Crystal record: Tl2TeCl4Br2 (I4/mmm)

This crystal was derived from Rb2SeCl4Br2 (I4/m; itself a constructed crystal) by replacing Rb by Tl, then replacing Se by Te.

How was it computed?
VASP relaxed the cell in HSE06, with PBE PAW potentials (Cl, Br, Te_GW, Tl_d), a 450 eV cutoff, Gaussian smearing of 0.02 eV, 25% exact exchange screened at 0.2 1/Å, and energies, forces and stresses corrected to twice the k-points along each axis by r2SCAN's change. A copy was also relaxed with r2SCAN (VASP).

Computing times, on virtual CPUs of a shared Intel Xeon server
Method | k-points | One run
HSE06 (VASP) | 3×3×3 | not given
r2SCAN (VASP) | 5×5×5 | not given
GLLB-SC (GPAW) | 5×5×5 | 92 s on 2 CPUs
HSE03 (VASP) | 3×3×3 | not given
One run is the wall time to compute the 9-atom cell from scratch, at fixed geometry with those k-points, plus any analysis of its bands, orbitals and charges, which differs between methods. Semilocal runs correct the energies, forces and stresses of HSE06 (VASP) for a coarse k-mesh, and a single run's time leaves them out.

A machine-learned potential finds that this structure, once disturbed, distorts and gains at least 21 meV per atom. Spin-orbit coupling is left out of the properties listed below, though the crystal holds Te and Tl. The formation energy's elemental references include the Br2 molecule.

Where are the atoms?
data_Tl2TeCl4Br2
_symmetry_space_group_name_H-M 'I4/mmm'
_symmetry_Int_Tables_number 139
_cell_length_a 7.333
_cell_length_b 7.333
_cell_length_c 10.709
_cell_angle_alpha 90
_cell_angle_beta 90
_cell_angle_gamma 90
loop_
_atom_site_label
_atom_site_fract_x
_atom_site_fract_y
_atom_site_fract_z
Cl1 0.2437 0.2437 0
Te1 0 0 0
Br1 0 0 0.2521
Tl1 0 0.5 0.25

What does the calculation predict?
Property | HSE06 | r2SCAN
Band gap (eV) | 2.94 | 2.35
Formation energy (eV/atom) | −0.784 | −0.913
Volume per atom (Å³) | 31.99 | 30.52
Harmonic-mean electron mass (m_e) | n/a | 0.510

In HSE06 the gap is indirect. Local-orbital LDA in the program SIESTA disagrees on the volume per atom, giving 27.24 Å³. GLLB-SC in the program GPAW disagrees on the harmonic-mean electron mass, giving 0.645 m_e.

What is known of its stability?
At 0 K, PBEsol in the program VASP finds it unstable, with imaginary vibration at the zone centre (down to 52i cm⁻¹).